Relaxed point defects in Y2NiSi3 (Fddd)

Each is one defect in a periodic cell, named by the atoms that it adds and removes. Nearby atoms may have rearranged, and its site needn't be the most stable one. Unless it was free, the lattice is the bulk crystal's, which may come from another functional.

One Y vacancy (Ni12Si36Y23), relaxed in r2SCAN:
71
Lattice="0 -6.8498 8.1729 -11.8687 6.8498 0 -23.7373 13.6995 -16.3458" pbc="T T T"
Si -22.75 13.062 -14.297
Si -24.781 14.234 -14.315
Y -24.725 11.993 -12.256
Y -30.661 15.414 -12.299
Y -26.702 15.411 -12.261
Si -20.773 9.627 -10.218
Ni -24.715 9.707 -10.222
Si -26.641 10.796 -10.231
Si -22.804 10.826 -10.203
Si -18.731 10.81 -10.224
Si -30.724 13.178 -10.231
Si -26.666 13.154 -10.211
Ni -24.762 14.25 -10.16
Ni -32.65 14.267 -10.222
Si -28.69 14.357 -10.214
Y -26.699 8.563 -8.173
Y -18.798 8.561 -8.173
Y -28.683 11.987 -8.206
Y -24.717 11.986 -8.183
Y -20.778 11.988 -8.213
Y -22.748 8.562 -8.121
Si -14.833 6.198 -6.126
Ni -18.797 6.284 -6.125
Ni -10.878 6.274 -6.129
Si -20.719 7.39 -6.134
Si -16.874 7.38 -6.131
Si -12.794 7.38 -6.126
Si -28.622 9.744 -6.131
Si -24.778 9.734 -6.134
Si -20.715 9.741 -6.142
Ni -26.7 10.84 -6.125
Ni -18.794 10.843 -6.12
Si -30.664 10.926 -6.126
Si -22.746 10.912 -6.124
Y -20.774 5.144 -4.053
Y -16.814 5.137 -4.08
Y -12.854 5.13 -4.053
Y -8.903 5.132 -4.083
Y -18.795 8.563 -4.088
Y -14.835 8.56 -4.126
Si -12.837 2.759 -2.073
Si -10.815 3.929 -2.085
Si -22.813 6.345 -2.085
Si -14.896 6.314 -2.051
Si -20.79 7.516 -2.073
Si -4.938 2.767 -2.041
Ni -16.807 2.863 -2.043
Ni -8.866 2.875 -1.987
Si -14.878 3.952 -2.027
Si -6.962 3.97 -2.038
Si -18.75 6.323 -2.027
Ni -16.821 7.412 -2.043
Y -14.833 1.714 0.037
Y -10.88 1.712 -0.007
Y -6.927 1.711 0.037
Y -16.814 5.137 0.006
Y -12.85 5.136 -0.04
Y -8.911 5.138 -0.01
Si -6.926 -0.648 2.042
Si -8.964 0.532 2.042
Si -4.884 0.533 2.043
Si -16.875 2.892 2.043
Si -12.795 2.893 2.042
Si -8.965 2.895 2.047
Ni -10.881 4.001 2.043
Si -14.833 4.073 2.042
Ni -2.965 -0.568 2.053
Y -4.945 -1.712 4.123
Y -10.88 1.712 4.087
Si -10.824 -0.552 6.143
Si -12.855 0.648 6.128

One Ni vacancy (Ni11Si36Y24), relaxed in r2SCAN:
71
Lattice="0 -6.8498 8.1729 -11.8687 6.8498 0 -23.7373 13.6995 -16.3458" pbc="T T T"
Si -22.748 13.048 -14.303
Si -24.786 14.227 -14.3
Y -24.729 11.982 -12.26
Y -30.672 15.406 -12.304
Y -20.769 11.983 -12.222
Si -20.774 9.626 -10.215
Ni -24.723 9.706 -10.213
Si -26.646 10.804 -10.222
Si -22.808 10.81 -10.225
Si -18.731 10.806 -10.22
Si -30.722 13.166 -10.22
Si -26.643 13.166 -10.212
Ni -32.642 14.266 -10.23
Ni -24.723 14.266 -10.202
Si -28.683 14.35 -10.216
Y -26.698 8.565 -8.166
Y -18.801 8.564 -8.172
Y -28.679 11.992 -8.207
Y -24.738 11.972 -8.167
Y -20.752 11.975 -8.212
Y -22.749 8.579 -8.128
Y -14.825 8.556 -8.129
Si -14.828 6.203 -6.126
Ni -18.792 6.282 -6.132
Si -20.71 7.378 -6.132
Si -16.878 7.383 -6.131
Si -12.769 7.364 -6.131
Si -28.621 9.744 -6.129
Si -24.775 9.749 -6.126
Si -20.722 9.749 -6.133
Ni -26.706 10.841 -6.13
Ni -18.791 10.841 -6.129
Si -30.657 10.928 -6.131
Si -22.748 10.973 -6.13
Y -16.809 5.142 -4.086
Y -8.89 5.122 -4.092
Y -26.696 8.564 -4.087
Y -22.748 8.579 -4.131
Y -18.798 8.565 -4.093
Y -12.876 5.125 -4.048
Si -20.771 7.499 -2.055
Si -12.854 2.776 -2.045
Si -4.945 2.773 -2.043
Ni -16.814 2.856 -2.043
Ni -8.905 2.856 -2.046
Si -14.897 3.956 -2.039
Si -10.82 3.96 -2.035
Si -6.982 3.954 -2.037
Si -22.808 6.319 -2.017
Si -18.733 6.319 -2.04
Si -14.895 6.319 -2.046
Ni -16.814 7.42 -2.043
Y -10.871 1.73 0.009
Y -6.936 1.707 0.044
Y -16.819 5.142 -0.001
Y -12.859 5.134 -0.038
Y -8.899 5.132 0
Si -6.931 -0.646 2.04
Ni -2.967 -0.568 2.046
Si -8.99 0.514 2.044
Si -4.881 0.533 2.044
Si -16.875 2.894 2.042
Si -12.802 2.885 2.043
Si -8.957 2.885 2.044
Ni -10.88 3.992 2.043
Si -14.84 4.078 2.045
Y -14.823 1.707 4.043
Y -4.949 -1.707 4.12
Y -10.888 1.73 4.077
Si -10.82 -0.531 6.104
Si -12.857 0.649 6.141

One Si vacancy (Ni12Si35Y24), relaxed in r2SCAN:
71
Lattice="0 -6.8498 8.1729 -11.8687 6.8498 0 -23.7373 13.6995 -16.3458" pbc="T T T"
Y -26.704 15.41 -16.339
Si -22.724 13.045 -14.303
Si -24.774 14.238 -14.304
Y -24.728 11.99 -12.267
Y -30.666 15.416 -12.292
Y -26.701 15.409 -12.267
Si -20.772 9.631 -10.192
Ni -24.719 9.706 -10.204
Si -26.641 10.803 -10.22
Si -22.806 10.813 -10.227
Si -18.736 10.808 -10.204
Si -30.721 13.17 -10.217
Si -26.641 13.166 -10.209
Ni -32.64 14.273 -10.205
Si -28.682 14.35 -10.221
Ni -24.725 14.27 -10.217
Y -32.635 12.009 -8.161
Y -28.684 11.977 -8.208
Y -24.709 11.978 -8.161
Y -22.74 8.573 -8.109
Y -18.79 8.554 -8.14
Y -14.836 8.557 -8.139
Si -14.831 6.189 -6.127
Ni -18.792 6.265 -6.127
Ni -10.89 6.283 -6.129
Si -20.704 7.437 -6.132
Si -16.872 7.357 -6.132
Si -12.802 7.383 -6.127
Si -28.629 9.732 -6.128
Si -16.884 9.711 -6.122
Si -24.775 9.765 -6.126
Ni -26.718 10.834 -6.137
Si -30.66 10.914 -6.132
Si -22.674 10.892 -6.136
Y -16.813 5.123 -4.086
Y -12.839 5.132 -4.067
Y -20.767 5.15 -4.063
Y -18.791 8.548 -4.115
Y -22.731 8.572 -4.149
Y -14.836 8.556 -4.122
Si -12.851 2.777 -2.059
Ni -8.9 2.859 -2.078
Si -6.99 3.956 -2.063
Si -22.806 6.325 -2.057
Si -18.735 6.322 -2.057
Si -4.946 2.773 -2.045
Ni -16.817 2.857 -2.03
Si -14.893 3.954 -2.04
Si -10.814 3.96 -2.038
Si -14.895 6.315 -2.046
Ni -16.815 7.415 -2.038
Si -20.77 7.507 -2.039
Y -10.887 1.716 -0.002
Y -6.93 1.716 0.035
Y -16.828 5.132 -0.003
Y -12.856 5.137 -0.027
Y -20.787 5.164 -0.017
Si -6.956 -0.644 2.042
Ni -2.963 -0.566 2.042
Si -8.981 0.547 2.048
Si -4.892 0.518 2.047
Si -12.813 2.888 2.041
Si -8.971 2.904 2.036
Ni -10.898 3.982 2.045
Si -14.851 4.076 2.044
Ni -18.759 4.011 2.057
Y -8.913 -1.697 4.062
Y -4.947 -1.712 4.128
Y -10.89 1.72 4.085
Si -10.817 -0.53 6.128
Si -12.857 0.649 6.137
